Relaxed surfaces of ZnPd5Ni4Ti2 (P4/mmm)

Miller indices refer to the conventional cell with roughly a = 3.8 Å, c = 11.1 Å. A slab's termination, or an adsorbate's site, needn't be the most stable one. Unless it was free, the lattice is the bulk crystal's, which may come from another functional.

A (001) slab (4 Ni, 5 Pd, 2 Ti and 1 Zn atoms, net moment 0.5 μB), relaxed in r2SCAN with the first 4 atoms held:
12
Lattice="3.7851 0 0 0 3.7851 0 0 0 23.9824" pbc="T T F"
Ti 0 0 10.81
Pd 1.893 1.893 10.874
Pd 1.893 0 12.878
Pd 0 1.893 12.878
Zn 0 0 7.416
Pd 1.893 1.893 7.353
Ni 1.893 0 9.128
Ni 0 1.893 9.128
Pd 1.893 1.893 14.906
Ti 0 0 14.962
Ni 1.893 0 16.585
Ni 0 1.893 16.585

A (113) slab (20 Ni, 25 Pd, 10 Ti and 5 Zn atoms, net moment 5.1 μB), relaxed in r2SCAN:
60
Lattice="5.3529 0 0 2.6764 13.6634 0 0 0 23.6269" pbc="T T F"
Pd 2.676 2.77 7.313
Pd 1.328 5.255 7.338
Pd 4.025 5.255 7.338
Ti 5.353 2.735 7.503
Pd 5.353 7.667 7.46
Ni 1.385 0.561 7.55
Ni 3.968 0.561 7.55
Pd 2.676 12.027 7.647
Zn 5.353 12.035 7.604
Ti 2.676 7.655 7.657
Ni 3.918 9.785 7.749
Ni 6.788 9.785 7.749
Ti 2.676 1.222 9.488
Ti 5.353 6.082 9.528
Pd 5.353 1.236 9.594
Pd 1.337 3.65 9.562
Pd 4.016 3.65 9.562
Pd 2.676 6.027 9.653
Ni 4.012 8.244 9.669
Ni 6.694 8.244 9.669
Ni 4.027 12.71 9.725
Ni 6.679 12.71 9.725
Zn 2.676 10.535 9.807
Pd 5.353 10.488 9.754
Ni 1.32 6.711 11.731
Ni 4.033 6.711 11.731
Ti 2.676 13.323 11.746
Pd 1.338 2.113 11.813
Pd 4.015 2.113 11.813
Pd 5.353 4.51 11.811
Pd 2.676 8.945 11.813
Zn 5.353 8.945 11.813
Pd 5.353 13.38 11.816
Ti 2.676 4.567 11.881
Ni 4.033 11.179 11.896
Ni 6.673 11.179 11.896
Zn 2.676 7.355 13.82
Ni 1.326 5.18 13.902
Ni 4.027 5.18 13.902
Pd 5.353 7.402 13.873
Pd 2.676 2.99 14.032
Ni 4.012 9.646 13.958
Ni 6.694 9.646 13.958
Pd 2.676 11.863 13.974
Pd 1.339 0.577 14.064
Pd 4.014 0.577 14.064
Ti 5.353 3.004 14.138
Ti 5.353 11.808 14.099
Ni 3.918 8.105 15.878
Ni 6.788 8.105 15.878
Pd 2.676 5.863 15.98
Zn 5.353 5.855 16.023
Ti 2.676 10.235 15.97
Ti 2.676 1.491 16.124
Ni 1.291 3.666 16.077
Ni 4.062 3.666 16.077
Pd 5.353 10.223 16.167
Pd 5.353 1.456 16.314
Pd 4.025 12.635 16.288
Pd 6.68 12.635 16.288

A (112) slab (20 Ni, 25 Pd, 10 Ti and 5 Zn atoms, net moment 5 μB), relaxed in r2SCAN with the first 22 atoms held:
60
Lattice="5.3529 0 0 0 12.283 0 0 0 26.3127" pbc="T T F"
Pd 1.338 3.226 10.963
Pd 4.015 3.226 10.963
Ti 0 0.781 11.267
Pd 2.676 0.839 11.295
Ni 1.338 10.963 11.736
Ni 4.015 10.963 11.736
Pd 0 8.784 12.168
Zn 2.676 8.784 12.168
Ni 1.338 6.605 12.6
Ni 4.015 6.605 12.6
Pd 2.676 4.445 13.041
Ti 0 4.503 13.069
Pd 1.338 2.059 13.372
Pd 4.015 2.059 13.372
Ti 2.676 11.898 13.676
Pd 0 11.956 13.704
Ni 1.338 9.796 14.145
Ni 4.015 9.796 14.145
Zn 0 7.617 14.577
Pd 2.676 7.617 14.577
Ni 1.338 5.439 15.009
Ni 4.015 5.439 15.009
Pd 0 11.084 7.483
Zn 2.676 11.059 7.493
Ni 1.244 8.892 7.986
Ni 4.109 8.892 7.986
Pd 2.676 6.773 8.152
Ti 0 6.794 8.356
Pd 1.35 4.401 8.489
Pd 4.003 4.401 8.489
Pd 0 1.973 8.87
Ti 2.676 1.966 9.006
Ni 1.369 12.137 9.342
Ni 3.984 12.137 9.342
Pd 2.676 9.922 9.823
Zn 0 9.975 9.847
Ni 1.341 7.726 10.21
Ni 4.012 7.726 10.21
Ti 2.676 5.607 10.516
Pd 0 5.575 10.644
Pd 0 3.283 15.427
Ti 2.676 3.348 15.562
Pd 1.337 0.904 15.813
Pd 4.015 0.904 15.813
Pd 2.676 10.833 16.095
Ti 0 10.802 16.238
Ni 1.331 8.662 16.522
Ni 4.022 8.662 16.522
Zn 2.676 6.351 16.934
Pd 0 6.442 16.961
Ni 1.336 4.262 17.385
Ni 4.017 4.262 17.385
Ti 0 2.122 17.721
Pd 2.676 2.145 17.91
Pd 1.327 12.01 18.276
Pd 4.026 12.01 18.276
Ti 2.676 9.66 18.373
Pd 0 9.66 18.611
Ni 1.479 7.595 18.673
Ni 3.874 7.595 18.673

A (100) slab (12 Ni, 15 Pd, 6 Ti and 3 Zn atoms, net moment 2.5 μB), relaxed in r2SCAN with the first 12 atoms held:
36
Lattice="3.7851 0 0 0 11.0553 0 0 0 24.1627" pbc="T T F"
Zn 0 0 11.135
Ni 1.893 1.773 11.135
Ti 0 3.46 11.135
Pd 1.893 5.528 11.135
Ti 0 7.595 11.135
Ni 1.893 9.282 11.135
Pd 1.893 0 13.028
Ni 0 1.773 13.028
Pd 1.893 3.524 13.028
Pd 0 5.528 13.028
Pd 1.893 7.531 13.028
Ni 0 9.282 13.028
Pd 1.893 5.528 7.184
Zn 0 0 7.424
Ni 1.893 1.787 7.497
Ti 0 3.416 7.453
Ti 0 7.639 7.453
Ni 1.893 9.268 7.497
Pd 0 5.528 9.128
Ni 0 1.805 9.245
Pd 1.893 3.575 9.219
Pd 1.893 7.48 9.219
Ni 0 9.251 9.245
Pd 1.893 0 9.281
Zn 0 0 14.821
Ni 1.893 1.778 14.886
Ni 1.893 9.277 14.886
Ti 0 3.553 14.998
Pd 1.893 5.528 14.995
Ti 0 7.503 14.998
Ni 0 1.737 16.525
Ni 0 9.319 16.525
Pd 1.893 0 16.676
Pd 1.893 3.454 16.828
Pd 1.893 7.601 16.828
Pd 0 5.528 16.894
